Relaxed structures from a DFT study of perovskite SrTiO3 with 1 Ba for Sr in 4 formula units; (110) film at 0% biaxial strain

They can include metastable forms, forms that only their symmetry keeps from distorting, and reference structures, such as a clean host or a free molecule. Many lattices were held, and may come from another functional. Learned potentials proposed many of the starting structures, and made any amorphous part.

A crystal, started in the perovskite structure (BaSr3Ti4O12), relaxed in PBEsol while clamped as a (110) film:
{"group": "Pm", "cell": {"a": 5.545, "b": 5.541, "c": 7.836, "beta": 90.11}, "sites": [["Ba", "1a", 0.9968, 0, 0.5005], ["O", "1a", 0.5041, 0, 0.9963], ["O", "1a", 0.5057, 0, 0.4954], ["O", "1b", 0.0039, 0.5, 0.4953], ["O", "1b", 0.0105, 0.5, 0.9963], ["O", "2c", 0.2579, 0.2514, 0.2436], ["O", "2c", 0.2586, 0.252, 0.7484], ["O", "2c", 0.7546, 0.2519, 0.7516], ["O", "2c", 0.755, 0.2515, 0.2404], ["Sr", "1a", 0.9922, 0, 0.0022], ["Sr", "1b", 0.4914, 0.5, 0.5031], ["Sr", "1b", 0.492, 0.5, 0.0021], ["Ti", "1a", 0.4897, 0, 0.2515], ["Ti", "1a", 0.4902, 0, 0.7561], ["Ti", "1b", 0.989, 0.5, 0.2512], ["Ti", "1b", 0.9897, 0.5, 0.7562]]}

A crystal, started in the perovskite structure (BaSr3Ti4O12), relaxed in r2SCAN+rVV10 while clamped as a (110) film:
{"group": "Pm", "cell": {"a": 5.553, "b": 5.55, "c": 7.848, "beta": 90.08}, "sites": [["Ba", "1a", 0.9974, 0, 0.5002], ["O", "1a", 0.5041, 0, 0.4955], ["O", "1a", 0.5047, 0, 0.9965], ["O", "1b", 0.0042, 0.5, 0.4955], ["O", "1b", 0.0078, 0.5, 0.9965], ["O", "2c", 0.2575, 0.2512, 0.243], ["O", "2c", 0.2579, 0.2517, 0.75], ["O", "2c", 0.7536, 0.2525, 0.7517], ["O", "2c", 0.7541, 0.2522, 0.2413], ["Sr", "1a", 0.994, 0, 0.0015], ["Sr", "1b", 0.4933, 0.5, 0.5021], ["Sr", "1b", 0.4939, 0.5, 0.0013], ["Ti", "1a", 0.4905, 0, 0.2507], ["Ti", "1a", 0.4911, 0, 0.7559], ["Ti", "1b", 0.99, 0.5, 0.2506], ["Ti", "1b", 0.9906, 0.5, 0.7559]]}

A crystal, started in the perovskite structure (BaSr3Ti4O12), relaxed in LDA while clamped as a (110) film:
{"group": "Pm", "cell": {"a": 5.488, "b": 5.486, "c": 7.759, "beta": 90.02}, "sites": [["Ba", "1b", 0.9985, 0.5, 0.5022], ["O", "1a", 0.0119, 0, 0.0002], ["O", "1a", 0.9969, 0, 0.4997], ["O", "1b", 0.4962, 0.5, 0.0002], ["O", "1b", 0.507, 0.5, 0.4997], ["O", "2c", 0.256, 0.2476, 0.2492], ["O", "2c", 0.2563, 0.2473, 0.7504], ["O", "2c", 0.7524, 0.2488, 0.7575], ["O", "2c", 0.7526, 0.2491, 0.242], ["Sr", "1a", 0.4949, 0, 0.5037], ["Sr", "1a", 0.4951, 0, 0.0031], ["Sr", "1b", 0.9958, 0.5, 0.0031], ["Ti", "1a", 0.9938, 0, 0.2515], ["Ti", "1a", 0.9942, 0, 0.7564], ["Ti", "1b", 0.4942, 0.5, 0.2517], ["Ti", "1b", 0.4943, 0.5, 0.7562]]}
